Relaxed structures from a DFT study of the (11-28) twin boundary in WC-type TaN

They can include metastable forms and reference structures, such as a clean host or a free molecule. Learned potentials proposed many of the starting structures, and made any amorphous part.

One form of the boundary (70 N and 70 Ta atoms), relaxed in r2SCAN:
140
Lattice="5.0862 0 0 0 12.0951 0 0 0 25.2076" pbc="T T T"
N 0.023 3.024 0.193
Ta 1.722 9.071 0.193
N 2.566 4.448 0.525
Ta 4.265 10.509 0.54
N 0.027 5.866 0.868
Ta 1.72 11.928 0.935
N 2.576 7.288 1.223
Ta 4.259 1.254 1.29
Ta 1.717 2.677 1.609
N 0.031 8.713 1.561
Ta 4.262 4.114 1.929
N 2.553 10.166 1.926
Ta 1.723 5.538 2.269
N 0.029 11.6 2.317
Ta 4.281 6.946 2.646
N 2.563 0.898 2.709
N 0.011 2.343 3.02
Ta 1.737 8.372 2.95
N 2.55 3.791 3.315
Ta 4.263 9.811 3.253
N 0.031 5.211 3.689
Ta 1.694 11.192 3.797
N 2.611 6.665 4.07
Ta 4.236 0.537 4.169
Ta 1.684 1.986 4.429
N 0.053 8.05 4.35
N 2.608 9.41 4.539
Ta 4.251 3.483 4.711
N 5.05 10.86 4.913
Ta 1.738 4.948 5.043
Ta 4.25 6.375 5.578
N 5.078 1.731 5.834
Ta 1.743 7.81 5.787
N 2.503 0.249 5.882
N 2.562 3.209 5.895
Ta 4.203 9.293 5.928
Ta 0.883 3.246 7.063
N 2.584 6.297 7.109
N 2.524 9.257 7.096
Ta 3.344 1.762 7.204
N 0.009 7.778 7.157
Ta 0.836 0.328 7.412
Ta 3.348 10.996 7.948
N 0.037 4.812 8.077
Ta 0.835 9.53 8.28
N 2.479 3.363 8.452
N 5.034 2.002 8.64
Ta 3.403 8.034 8.562
Ta 0.85 6.584 8.821
N 2.475 0.618 8.921
Ta 3.392 5.144 9.193
N 5.055 11.259 9.302
Ta 0.824 3.763 9.738
N 2.536 9.839 9.676
Ta 3.349 2.324 10.04
N 5.075 8.391 9.971
Ta 0.805 0.899 10.345
N 2.524 6.945 10.282
N 5.058 5.553 10.674
Ta 3.363 11.585 10.721
N 2.533 4.119 11.065
Ta 0.824 10.161 11.062
N 5.055 2.666 11.43
Ta 3.369 8.725 11.382
Ta 0.827 7.302 11.701
N 2.51 1.241 11.768
Ta 3.367 5.881 12.055
N 5.059 11.913 12.122
Ta 0.822 4.461 12.451
N 2.52 10.496 12.466
Ta 3.364 3.024 12.797
N 5.063 9.071 12.797
Ta 0.822 1.586 13.144
N 2.52 7.647 13.128
Ta 3.367 0.167 13.539
N 5.059 6.229 13.472
N 2.51 4.807 13.827
Ta 0.827 10.841 13.894
N 5.055 3.382 14.165
Ta 3.369 9.418 14.213
N 2.533 1.929 14.53
Ta 0.824 7.981 14.532
N 5.058 0.495 14.921
Ta 3.363 6.557 14.873
Ta 0.805 5.149 15.25
N 2.524 11.197 15.313
Ta 3.349 3.723 15.554
N 5.075 9.752 15.624
Ta 0.824 2.285 15.857
N 2.536 8.304 15.918
N 5.055 6.884 16.293
Ta 3.392 0.903 16.401
N 2.475 5.43 16.674
Ta 0.85 11.558 16.773
N 5.034 4.045 16.954
Ta 3.403 10.109 17.033
N 2.479 2.685 17.143
Ta 0.835 8.613 17.315
N 0.037 1.235 17.517
Ta 3.348 7.147 17.646
Ta 0.836 5.72 18.182
Ta 3.344 4.285 18.391
N 0.009 10.364 18.438
Ta 0.883 2.802 18.532
N 2.524 8.886 18.499
N 2.584 11.846 18.486
N 2.562 2.838 19.7
N 2.503 5.798 19.713
Ta 4.203 8.849 19.666
N 5.078 4.317 19.76
Ta 1.743 10.333 19.807
Ta 4.25 11.767 20.016
Ta 1.738 1.099 20.552
N 5.05 7.283 20.681
Ta 4.251 2.565 20.884
N 2.608 8.733 21.056
Ta 1.684 4.061 21.165
N 0.053 10.093 21.244
Ta 4.236 5.511 21.425
N 2.611 11.477 21.525
Ta 1.694 6.951 21.797
N 0.031 0.836 21.906
N 2.55 2.256 22.28
Ta 4.263 8.332 22.341
N 0.011 3.704 22.574
Ta 1.737 9.771 22.644
N 2.563 5.15 22.885
Ta 4.281 11.196 22.949
Ta 1.723 0.51 23.325
N 0.029 6.542 23.277
Ta 4.262 1.934 23.666
N 2.553 7.976 23.669
Ta 1.717 3.37 23.986
N 0.031 9.429 24.034
Ta 4.259 4.793 24.305
N 2.576 10.854 24.371
N 0.027 0.182 24.726
Ta 1.72 6.214 24.659
N 2.566 1.6 25.07
Ta 4.265 7.634 25.054

One form of the boundary (68 N and 68 Ta atoms), relaxed in r2SCAN:
136
Lattice="5.0862 0 0 0 12.0951 0 0 0 24.7307" pbc="T T T"
Ta 1.701 8.994 0.136
N 5.083 2.951 0.209
Ta 4.246 10.43 0.488
N 2.533 4.381 0.556
N 5.083 5.803 0.872
Ta 1.704 11.853 0.909
N 2.549 7.21 1.192
Ta 4.242 1.176 1.28
N 0.01 8.644 1.494
Ta 1.699 2.602 1.638
N 2.534 10.096 1.869
Ta 4.222 4.045 1.958
N 0.021 11.533 2.269
Ta 1.688 5.435 2.383
Ta 4.24 6.87 2.621
N 2.533 0.837 2.695
Ta 1.719 8.3 2.892
N 5.084 2.275 3.018
Ta 4.247 9.754 3.176
N 2.573 3.64 3.284
N 4.986 5.169 3.641
Ta 1.673 11.156 3.758
N 2.599 6.628 4.002
Ta 4.205 0.507 4.115
N 0.066 7.988 4.287
N 2.592 9.36 4.446
Ta 1.666 2.005 4.495
Ta 4.213 3.456 4.713
N 5.014 10.812 4.841
Ta 4.261 6.234 5.565
N 2.49 0.224 5.725
N 5.038 1.705 5.692
Ta 1.768 7.686 5.664
Ta 4.205 9.213 5.811
Ta 1.76 4.501 6.511
Ta 3.422 1.757 6.932
N 2.517 9.259 6.93
N 0.034 7.807 7.046
Ta 0.818 0.408 7.192
N 2.6 6.339 7.176
N 0.06 4.991 7.635
Ta 3.358 11.054 7.72
N 2.573 3.479 8.044
Ta 0.851 9.596 8.096
N 5.034 2.009 8.421
Ta 3.419 8.119 8.425
N 2.47 0.691 8.683
Ta 0.89 6.68 8.669
Ta 3.445 5.26 8.97
N 5.057 11.319 9.09
Ta 0.837 3.816 9.311
N 2.557 9.911 9.472
Ta 3.377 2.416 9.731
N 0.012 8.473 9.791
Ta 0.813 0.977 10.078
N 2.558 7.027 10.107
N 0.015 5.606 10.409
Ta 3.375 11.663 10.48
N 2.546 4.198 10.757
Ta 0.842 10.239 10.849
N 5.083 2.757 11.103
Ta 3.394 8.804 11.196
N 2.532 1.329 11.481
Ta 0.856 7.376 11.506
Ta 3.398 5.954 11.843
N 5.071 11.994 11.863
Ta 0.851 4.528 12.157
N 2.541 10.574 12.233
Ta 3.385 3.101 12.501
N 0.003 9.144 12.575
Ta 0.84 1.665 12.853
N 2.553 7.714 12.921
N 0.003 6.292 13.237
Ta 3.383 0.242 13.274
N 2.537 4.885 13.558
Ta 0.844 10.919 13.646
N 5.076 3.451 13.859
Ta 3.387 9.493 14.003
N 2.552 1.999 14.234
Ta 0.865 8.051 14.323
N 5.065 0.562 14.635
Ta 3.398 6.66 14.749
Ta 0.846 5.225 14.987
N 2.553 11.258 15.061
Ta 3.368 3.795 15.258
N 0.002 9.82 15.383
Ta 0.839 2.342 15.541
N 2.513 8.455 15.649
N 0.1 6.926 16.006
Ta 3.414 0.939 16.123
N 2.487 5.467 16.368
Ta 0.881 11.588 16.48
N 5.02 4.107 16.652
N 2.494 2.735 16.812
Ta 3.42 10.09 16.86
Ta 0.873 8.639 17.078
N 0.072 1.283 17.206
Ta 0.825 5.861 17.931
Ta 3.318 4.409 18.029
N 0.048 10.39 18.057
N 2.596 11.871 18.09
Ta 0.881 2.882 18.176
Ta 3.326 7.595 18.876
N 2.569 2.836 19.295
Ta 1.664 10.338 19.297
N 5.053 4.288 19.412
N 2.486 5.756 19.541
Ta 4.268 11.687 19.557
N 5.026 7.104 20
Ta 1.728 1.041 20.085
N 2.513 8.616 20.409
Ta 4.235 2.499 20.461
Ta 1.667 3.976 20.79
N 0.053 10.086 20.787
Ta 4.197 5.415 21.034
N 2.616 11.404 21.048
Ta 1.641 6.835 21.336
N 0.029 0.776 21.455
Ta 4.249 8.279 21.676
N 2.529 2.184 21.837
Ta 1.71 9.679 22.096
N 5.075 3.622 22.156
Ta 4.273 11.118 22.443
N 2.529 5.068 22.473
Ta 1.712 0.433 22.846
N 5.071 6.489 22.774
N 2.54 7.897 23.122
Ta 4.244 1.856 23.214
N 0.003 9.338 23.468
Ta 1.692 3.291 23.561
N 2.555 10.766 23.846
Ta 4.231 4.72 23.872
N 0.015 0.101 24.229
Ta 1.688 6.141 24.209
Ta 4.235 7.567 24.522
N 2.545 1.521 24.598

One form of the boundary (68 N and 68 Ta atoms), relaxed in r2SCAN:
136
Lattice="5.0862 0 0 0 12.0951 0 0 0 24.7447" pbc="T T T"
Ta 1.668 8.932 0.072
N 5.052 2.887 0.15
Ta 4.214 10.371 0.431
N 2.5 4.319 0.492
N 5.052 5.741 0.808
Ta 1.666 11.794 0.852
N 2.513 7.151 1.133
Ta 4.217 1.113 1.229
N 5.068 8.573 1.425
Ta 1.671 2.542 1.574
N 2.482 10.045 1.816
Ta 4.191 3.986 1.889
N 5.075 11.468 2.23
Ta 1.658 5.377 2.318
N 2.519 0.773 2.648
Ta 4.206 6.809 2.558
Ta 1.678 8.247 2.833
N 5.06 2.215 2.957
Ta 4.208 9.684 3.084
N 2.546 3.582 3.223
N 4.96 5.121 3.575
Ta 1.666 11.095 3.702
N 2.568 6.579 3.945
Ta 4.17 0.461 4.091
N 0.02 7.917 4.224
N 2.557 9.306 4.379
Ta 1.651 1.959 4.45
Ta 4.211 3.423 4.63
Ta 4.292 6.184 5.517
N 5.039 1.678 5.62
Ta 1.786 7.653 5.61
N 2.544 0.228 5.687
Ta 4.243 9.254 5.656
Ta 1.755 4.516 6.435
N 0.03 10.831 6.466
Ta 3.458 1.831 6.877
N 2.588 9.303 6.857
N 0.079 7.882 6.983
N 2.631 6.365 7.106
Ta 0.839 0.455 7.175
N 0.092 5.057 7.59
Ta 3.39 11.112 7.659
N 2.595 3.536 7.992
Ta 0.901 9.653 8.023
N 5.049 2.077 8.377
Ta 3.462 8.179 8.363
N 2.511 0.739 8.64
Ta 0.925 6.745 8.616
Ta 3.475 5.318 8.91
N 0.01 11.385 9.055
Ta 0.866 3.874 9.259
N 2.583 9.967 9.418
Ta 3.404 2.476 9.678
N 0.048 8.537 9.735
Ta 0.845 1.042 10.036
N 2.596 7.088 10.049
N 0.047 5.666 10.354
Ta 3.402 11.723 10.429
N 2.577 4.258 10.703
Ta 0.876 10.298 10.796
N 0.026 2.821 11.054
Ta 3.428 8.864 11.135
N 2.565 1.388 11.439
Ta 0.89 7.437 11.448
Ta 3.431 6.015 11.785
N 0.016 12.053 11.815
Ta 0.883 4.591 12.1
N 2.571 10.636 12.189
Ta 3.418 3.163 12.444
N 0.034 9.208 12.523
Ta 0.872 1.724 12.803
N 2.586 7.776 12.865
Ta 3.42 0.301 13.225
N 0.034 6.354 13.18
N 2.574 4.944 13.506
Ta 0.869 10.982 13.601
N 0.018 3.522 13.798
Ta 3.415 9.553 13.946
N 2.604 2.05 14.188
Ta 0.895 8.109 14.261
N 0.011 0.627 14.602
Ta 3.428 6.719 14.691
Ta 0.88 5.286 14.93
N 2.568 11.322 15.02
Ta 3.409 3.848 15.205
N 0.026 9.88 15.33
Ta 0.879 2.411 15.457
N 2.541 8.513 15.595
N 0.127 6.974 15.947
Ta 3.42 1 16.075
N 2.518 5.517 16.317
Ta 0.916 11.634 16.463
N 5.067 4.178 16.596
N 2.53 2.789 16.752
Ta 3.435 10.136 16.823
Ta 0.875 8.672 17.002
Ta 0.795 5.911 17.889
Ta 0.843 2.842 18.028
Ta 3.3 4.442 17.982
N 0.047 10.417 17.992
N 2.542 11.868 18.06
N 5.057 1.264 18.838
Ta 3.332 7.579 18.807
N 2.498 2.792 19.23
Ta 1.628 10.264 19.249
N 5.008 4.214 19.355
N 2.456 5.73 19.478
Ta 4.247 11.64 19.548
Ta 1.696 0.983 20.031
N 4.994 7.038 19.963
Ta 4.186 2.442 20.396
N 2.491 8.559 20.364
Ta 1.624 3.916 20.735
N 0.037 10.018 20.749
Ta 4.161 5.351 20.988
N 2.575 11.356 21.012
Ta 1.611 6.777 21.282
N 5.077 0.71 21.427
Ta 4.22 8.221 21.632
N 2.503 2.128 21.79
N 5.038 3.558 22.108
Ta 1.683 9.619 22.05
N 2.491 5.007 22.421
Ta 4.241 11.053 22.409
N 5.039 6.429 22.726
Ta 1.684 0.372 22.801
N 2.509 7.837 23.076
Ta 4.21 1.797 23.168
N 5.06 9.274 23.426
Ta 1.658 3.231 23.508
Ta 4.197 4.658 23.82
N 2.521 10.707 23.812
N 5.07 0.042 24.187
Ta 1.655 6.08 24.157
Ta 4.203 7.504 24.472
N 2.516 1.459 24.561

One form of the boundary (68 N and 68 Ta atoms), relaxed in r2SCAN:
136
Lattice="5.0862 0 0 0 12.0951 0 0 0 24.6013" pbc="T T T"
N 0.012 2.95 0.166
Ta 1.704 9.019 0.188
N 2.55 4.382 0.492
Ta 4.246 10.438 0.582
N 0.019 5.807 0.847
Ta 1.704 11.854 0.936
N 2.561 7.23 1.191
Ta 4.248 1.178 1.264
Ta 1.708 2.612 1.567
N 5.075 8.675 1.58
Ta 4.253 4.056 1.879
N 2.549 10.105 1.939
Ta 1.723 5.475 2.234
N 5.085 11.513 2.368
Ta 4.27 6.89 2.615
N 2.547 0.842 2.673
Ta 1.694 8.316 2.899
N 0.01 2.287 2.952
N 2.545 3.733 3.276
Ta 4.229 9.727 3.463
N 0.048 5.159 3.629
Ta 1.663 11.135 3.842
N 2.616 6.627 4.006
Ta 4.206 0.487 4.141
N 0.057 7.894 4.27
Ta 1.681 1.961 4.359
N 2.475 9.343 4.462
Ta 4.253 3.456 4.6
Ta 1.8 4.945 4.996
N 5.058 10.933 5.21
Ta 4.383 6.289 5.547
N 2.512 0.232 5.647
N 5.057 1.726 5.655
Ta 1.709 7.859 5.662
Ta 0.854 3.236 6.823
N 2.487 9.284 6.838
Ta 3.315 1.783 6.912
N 2.619 6.378 6.958
N 0.071 7.796 6.971
Ta 0.818 0.333 7.102
Ta 3.348 11.004 7.449
N 0.044 4.912 7.788
Ta 0.834 9.564 7.958
N 2.495 3.44 8.122
Ta 3.435 8.117 8.221
N 5.032 2.075 8.355
N 2.502 0.63 8.601
Ta 0.878 6.643 8.577
Ta 3.408 5.223 8.907
N 5.052 11.334 8.941
N 2.529 9.899 9.343
Ta 0.838 3.831 9.443
Ta 3.358 2.383 9.728
N 0.006 8.463 9.671
Ta 0.818 0.958 10.035
N 2.555 7.028 9.985
N 5.077 5.617 10.383
Ta 3.371 11.644 10.367
Ta 0.831 10.234 10.73
N 2.554 4.179 10.755
N 5.073 2.72 11.133
Ta 3.383 8.799 11.051
Ta 0.846 7.37 11.388
N 2.52 1.297 11.461
Ta 3.383 5.942 11.739
N 5.068 11.99 11.804
Ta 0.839 4.513 12.145
N 2.532 10.572 12.136
Ta 3.382 3.076 12.489
N 5.075 9.145 12.466
N 2.537 7.713 12.792
Ta 0.84 1.657 12.883
N 5.067 6.288 13.147
Ta 3.382 0.241 13.236
N 2.525 4.865 13.491
Ta 0.838 10.917 13.564
N 0.011 3.42 13.881
Ta 3.379 9.483 13.867
N 2.537 1.99 14.24
Ta 0.833 8.039 14.18
Ta 3.363 6.62 14.535
N 0.001 0.582 14.669
Ta 0.816 5.205 14.915
N 2.539 11.253 14.973
Ta 3.392 3.779 15.2
N 5.076 9.808 15.253
N 2.541 8.362 15.576
Ta 0.857 2.368 15.764
N 5.039 6.936 15.929
Ta 3.423 0.96 16.142
N 2.47 5.468 16.307
Ta 0.88 11.608 16.441
N 5.029 4.201 16.57
Ta 3.405 10.134 16.66
N 2.611 2.752 16.762
Ta 0.833 8.639 16.901
Ta 3.286 7.15 17.297
N 0.028 1.163 17.511
Ta 0.703 5.806 17.847
N 2.574 11.863 17.948
Ta 3.378 4.236 17.962
N 0.029 10.369 17.956
N 2.599 2.811 19.138
Ta 4.232 8.859 19.123
Ta 1.771 10.312 19.213
N 5.016 4.299 19.271
N 2.468 5.717 19.259
Ta 4.268 11.762 19.402
Ta 1.738 1.091 19.749
N 5.042 7.183 20.089
Ta 4.252 2.531 20.259
N 2.591 8.655 20.423
Ta 1.651 3.978 20.522
N 0.054 10.02 20.656
Ta 4.208 5.452 20.878
N 2.584 11.465 20.902
N 0.034 0.761 21.242
Ta 1.678 6.873 21.208
N 2.557 2.196 21.644
Ta 4.248 8.264 21.743
N 5.08 3.632 21.972
Ta 1.728 9.712 22.028
N 2.531 5.067 22.285
Ta 4.268 11.137 22.336
Ta 1.715 0.452 22.668
N 0.009 6.478 22.683
Ta 4.256 1.861 23.031
N 2.532 7.916 23.055
Ta 1.703 3.296 23.352
N 0.013 9.375 23.433
Ta 4.241 4.725 23.688
N 2.566 10.798 23.762
Ta 1.703 6.153 24.04
N 0.018 0.105 24.105
N 2.554 1.523 24.437
Ta 4.247 7.582 24.445

The cleaved cell (70 N and 70 Ta atoms, net moment 0.7 μB), relaxed in r2SCAN:
140
Lattice="5.0862 0 0 0 12.0951 0 0 0 38.2076" pbc="T T F"
N 2.372 9.581 6.618
Ta 0.839 3.285 6.733
N 0.033 4.903 7.459
Ta 3.397 10.959 7.505
N 2.456 3.526 7.774
Ta 0.778 9.495 7.774
N 0.051 2.132 8.048
Ta 3.312 8.148 8.057
Ta 0.79 6.66 8.395
N 2.59 0.503 8.53
Ta 3.35 5.224 8.696
N 5.036 11.158 8.904
Ta 0.833 3.816 9.223
N 2.538 9.828 9.214
Ta 3.374 2.291 9.357
N 5.052 8.397 9.527
Ta 0.86 0.873 9.718
N 2.507 6.993 9.827
N 5.047 5.58 10.177
Ta 3.387 11.585 10.234
N 2.541 4.129 10.509
Ta 0.819 10.155 10.575
N 5.06 2.662 10.852
Ta 3.365 8.728 10.905
N 2.525 1.258 11.201
Ta 0.818 7.315 11.226
Ta 3.361 5.888 11.55
N 5.078 11.92 11.609
Ta 0.823 4.462 11.919
N 2.525 10.502 11.99
Ta 3.371 3.018 12.216
N 5.062 9.079 12.323
Ta 0.83 1.588 12.573
N 2.519 7.649 12.645
Ta 3.376 0.175 13.011
N 5.057 6.227 12.974
N 2.513 4.801 13.299
Ta 0.835 10.85 13.386
N 5.056 3.375 13.619
Ta 3.372 9.426 13.718
N 2.536 1.938 13.979
Ta 0.826 7.985 14.038
N 5.064 0.504 14.392
Ta 3.364 6.555 14.365
Ta 0.808 5.144 14.722
N 2.529 11.206 14.808
Ta 3.353 3.719 15.009
N 5.079 9.759 15.128
Ta 0.828 2.286 15.31
N 2.54 8.303 15.421
N 5.059 6.879 15.788
Ta 3.4 0.91 15.863
N 2.482 5.426 16.151
Ta 0.851 11.562 16.257
N 5.039 4.038 16.421
Ta 3.406 10.115 16.529
N 2.482 2.684 16.602
Ta 0.837 8.61 16.81
N 0.04 1.244 16.978
Ta 3.35 7.139 17.138
Ta 0.841 5.711 17.652
Ta 3.352 4.277 17.856
N 0.011 10.366 17.932
Ta 0.895 2.793 17.994
N 2.526 8.883 17.992
N 2.582 11.855 18.017
N 2.574 2.833 19.167
N 0.001 4.31 19.229
N 2.516 5.796 19.162
Ta 4.205 8.843 19.156
Ta 1.746 10.327 19.299
Ta 4.257 11.76 19.51
Ta 1.749 1.092 20.021
N 5.059 7.283 20.172
Ta 4.262 2.561 20.354
N 2.616 8.726 20.549
Ta 1.695 4.06 20.636
N 0.058 10.085 20.735
Ta 4.247 5.506 20.904
N 2.616 11.472 21.01
Ta 1.7 6.948 21.289
N 0.039 0.83 21.379
N 2.56 2.255 21.748
Ta 4.27 8.327 21.834
N 0.021 3.705 22.045
Ta 1.744 9.764 22.136
N 2.571 5.148 22.365
Ta 4.289 11.19 22.433
Ta 1.733 0.507 22.794
N 0.037 6.539 22.765
Ta 4.272 1.935 23.13
N 2.559 7.972 23.161
Ta 1.727 3.372 23.458
N 0.039 9.424 23.527
Ta 4.267 4.792 23.789
N 2.587 10.845 23.853
N 0.036 0.174 24.192
Ta 1.727 6.21 24.154
N 2.574 1.602 24.532
Ta 4.27 7.629 24.548
N 0.032 3.03 24.869
Ta 1.729 9.061 24.901
N 2.577 4.448 25.216
Ta 4.274 10.497 25.243
N 0.037 5.86 25.561
Ta 1.729 11.925 25.598
Ta 4.268 1.258 25.935
N 2.573 7.286 25.922
Ta 1.724 2.689 26.281
N 0.032 8.723 26.274
Ta 4.279 4.113 26.638
N 2.574 10.154 26.634
Ta 1.734 5.524 26.989
N 0.039 11.59 26.976
N 2.559 0.929 27.321
Ta 4.283 6.94 27.326
N 0.018 2.352 27.673
Ta 1.734 8.367 27.681
N 2.585 3.773 28.044
Ta 4.272 9.784 28.023
N 0.046 5.205 28.386
Ta 1.728 11.202 28.412
Ta 4.232 0.556 28.711
N 2.606 6.616 28.686
N 0.038 8.028 28.966
Ta 1.681 2.041 29.09
N 2.596 9.437 29.326
Ta 4.279 3.473 29.47
N 5.078 10.867 29.664
Ta 1.792 4.898 29.867
N 2.524 0.253 30.018
Ta 4.248 6.416 30.185
N 5.062 1.689 30.418
Ta 1.673 7.799 30.578
N 2.566 3.156 30.762
Ta 4.057 9.421 30.91
Ta 0.714 12.049 31.147
N 2.55 6.234 31.279
Ta 3.245 1.412 31.426
N 5.051 7.964 31.59

The cleaved cell (70 N and 70 Ta atoms, net moment 1.4 μB), relaxed in r2SCAN:
140
Lattice="5.0862 0 0 0 12.0951 0 0 0 38.2076" pbc="T T F"
N 2.497 0.105 6.415
Ta 0.821 3.209 7.063
N 2.552 9.266 7.131
Ta 3.272 1.748 7.171
Ta 0.822 0.347 7.529
N 5.063 7.827 7.466
Ta 3.317 10.998 7.777
N 0.069 4.845 8.024
Ta 0.894 9.419 8.165
N 2.463 3.385 8.39
Ta 3.415 8.061 8.52
N 5.07 2.065 8.644
Ta 0.798 6.581 8.894
N 2.495 0.61 8.985
Ta 3.386 5.154 9.246
N 5.052 11.28 9.292
Ta 0.827 3.764 9.72
N 2.513 9.831 9.709
Ta 3.356 2.338 10.027
N 5.064 8.397 10.046
N 2.521 6.958 10.349
Ta 0.81 0.902 10.36
N 5.055 5.549 10.708
Ta 3.366 11.579 10.694
Ta 0.821 10.16 11.04
N 2.531 4.114 11.064
N 5.058 2.677 11.434
Ta 3.365 8.733 11.388
Ta 0.826 7.31 11.732
N 2.518 1.244 11.766
Ta 3.362 5.887 12.074
N 5.056 11.915 12.121
Ta 0.821 4.462 12.458
N 2.516 10.503 12.47
Ta 3.365 3.022 12.796
N 5.062 9.082 12.813
Ta 0.822 1.587 13.143
N 2.52 7.654 13.151
Ta 3.366 0.167 13.53
N 5.058 6.229 13.494
N 2.508 4.806 13.84
Ta 0.826 10.843 13.888
N 5.054 3.381 14.17
Ta 3.367 9.423 14.216
N 2.533 1.929 14.532
Ta 0.823 7.987 14.544
N 5.056 0.496 14.924
Ta 3.361 6.56 14.885
Ta 0.804 5.15 15.256
N 2.522 11.2 15.317
Ta 3.348 3.724 15.556
N 5.073 9.757 15.634
Ta 0.822 2.286 15.856
N 2.534 8.308 15.931
N 5.053 6.885 16.305
Ta 3.392 0.906 16.399
N 2.475 5.431 16.682
Ta 0.846 11.559 16.774
N 5.033 4.045 16.959
Ta 3.399 10.113 17.039
N 2.475 2.685 17.144
Ta 0.832 8.614 17.322
N 0.035 1.238 17.518
Ta 3.345 7.147 17.656
Ta 0.834 5.72 18.185
Ta 3.344 4.286 18.394
N 0.007 10.365 18.446
Ta 0.886 2.799 18.533
N 2.52 8.887 18.508
N 2.581 11.851 18.514
N 2.567 2.839 19.7
N 2.507 5.803 19.694
Ta 4.201 8.847 19.675
N 5.08 4.317 19.762
Ta 1.744 10.334 19.813
Ta 4.254 11.768 20.023
Ta 1.742 1.099 20.552
N 5.053 7.286 20.689
Ta 4.255 2.566 20.886
N 2.612 8.732 21.064
Ta 1.688 4.065 21.169
N 0.055 10.092 21.248
Ta 4.242 5.512 21.434
N 2.613 11.478 21.525
Ta 1.695 6.953 21.809
N 0.034 0.838 21.903
N 2.553 2.26 22.277
Ta 4.265 8.334 22.351
N 0.014 3.709 22.574
Ta 1.74 9.771 22.651
N 2.565 5.153 22.891
Ta 4.284 11.197 22.951
Ta 1.726 0.513 23.323
N 0.032 6.543 23.283
Ta 4.265 1.939 23.664
N 2.554 7.976 23.676
Ta 1.72 3.376 23.992
N 0.034 9.429 24.038
Ta 4.261 4.795 24.32
N 2.58 10.853 24.368
N 0.03 0.181 24.713
Ta 1.721 6.215 24.678
N 2.567 1.606 25.056
Ta 4.265 7.634 25.065
N 0.025 3.035 25.394
Ta 1.723 9.07 25.411
N 2.572 4.455 25.737
Ta 4.266 10.509 25.75
N 0.031 5.867 26.087
Ta 1.726 11.934 26.134
N 2.57 7.292 26.442
Ta 4.261 1.262 26.476
Ta 1.722 2.685 26.819
N 0.029 8.725 26.774
N 2.557 10.162 27.144
Ta 4.267 4.113 27.168
Ta 1.722 5.531 27.513
N 0.032 11.597 27.5
Ta 4.277 6.949 27.847
N 2.566 0.911 27.858
N 0.024 2.35 28.162
Ta 1.731 8.385 28.181
N 2.575 3.784 28.498
Ta 4.261 9.812 28.488
N 0.035 5.233 28.915
Ta 1.702 11.201 28.961
N 2.592 6.657 29.222
Ta 4.29 0.533 29.314
N 0.017 8.112 29.563
Ta 1.673 2.013 29.688
N 2.624 9.433 29.818
Ta 4.193 3.372 30.043
N 5.019 10.893 30.184
Ta 1.771 4.95 30.431
N 0.025 1.779 30.742
Ta 4.265 6.395 30.679
Ta 1.816 7.796 31.037
N 2.535 3.219 31.077
Ta 4.267 9.257 31.144
N 2.59 6.152 31.793
